Relaxed structures: GaAs/In0.3125Al0.6875As0.125P0.875 on GaAs(001)

Each layer is strained to the substrate's lattice, and an alloy is one quasirandom cell.

A superlattice of the two layers (Al15As27Ga24In9P21), relaxed in r2SCAN:
96
Lattice="7.9917 0 0 0 7.9917 0 0 0 33.6791" pbc="T T T"
Ga 7.97 4.011 0.714
Ga 7.971 7.975 0.71
Ga 4.007 0.019 0.769
Ga 4.009 3.969 0.801
As 1.974 4.009 2.142
As 1.98 7.977 2.132
As 6.005 0.003 2.167
As 6.012 3.991 2.18
Ga 1.98 1.995 3.536
Ga 6.007 1.995 3.576
Ga 1.991 5.995 3.56
Ga 5.997 5.996 3.568
As 0.007 1.996 4.977
As 3.985 1.997 4.952
As 0.001 5.995 4.973
As 3.992 5.994 4.965
Ga 3.992 0.003 6.369
Ga 0.002 3.997 6.376
Ga 3.992 3.993 6.37
Ga 0.002 7.99 6.376
As 1.996 0 7.78
As 5.994 0.001 7.776
As 1.998 3.997 7.783
As 5.993 3.996 7.779
Ga 1.995 1.996 9.185
Ga 5.998 1.996 9.185
Ga 1.995 5.997 9.187
Ga 5.997 5.997 9.187
As 0.001 1.997 10.601
As 3.996 1.992 10.58
As 0.003 5.997 10.606
As 3.994 6.002 10.586
Ga 0.005 0.005 12.021
Ga 3.995 0.004 11.999
Ga 0.005 3.994 12.014
Ga 3.994 3.994 11.97
As 2.011 0.012 13.428
As 5.985 0.004 13.413
As 2.026 3.988 13.402
As 5.97 3.997 13.386
Ga 2.036 2.01 14.848
Ga 5.965 2.012 14.807
Ga 2.03 5.986 14.807
Ga 5.969 5.985 14.801
As 0.001 5.91 16.145
As 7.976 2.089 16.17
As 4.024 1.995 16.305
As 4.002 6.003 16.263
Al 7.98 4.01 17.642
Al 4.015 4.02 17.694
Al 4.022 7.974 17.723
In 7.971 7.986 17.676
P 1.974 3.994 18.926
P 6.026 4.097 19.005
P 2.086 0.013 19.056
P 5.912 7.903 19.153
In 1.981 2.042 20.538
In 6.003 2.05 20.521
In 1.944 5.963 20.51
Al 6.043 5.955 20.492
As 4.097 5.866 21.933
P 3.998 2.117 22.024
P 7.881 5.983 22.011
P 7.979 2.004 22.098
In 4.042 0.013 23.389
Al 4.007 3.971 23.429
Al 7.968 4.006 23.387
Al 7.93 7.976 23.36
P 1.996 4 24.713
P 5.989 3.989 24.736
As 1.887 7.985 24.829
P 6.099 0.001 24.85
Al 6.003 2.03 26.095
Al 1.995 2.074 26.13
Al 2 5.916 26.119
Al 5.998 5.956 26.085
P 4.021 2.007 27.445
P 7.974 2.123 27.399
P 7.984 5.865 27.377
P 4.009 5.981 27.42
Al 4.024 4.01 28.776
Al 7.968 4.003 28.809
Al 4.017 7.975 28.759
In 7.976 7.982 28.759
P 2.005 3.987 30.037
P 2.102 0.009 30.114
P 5.991 4.084 30.145
P 5.896 7.9 30.203
In 2.02 2.019 31.62
In 5.97 2.01 31.62
In 1.981 5.974 31.588
Al 6.012 5.979 31.581
P 7.892 5.992 33.034
P 7.99 1.998 33.124
As 4.093 5.974 33.084
P 3.996 2.009 33.177
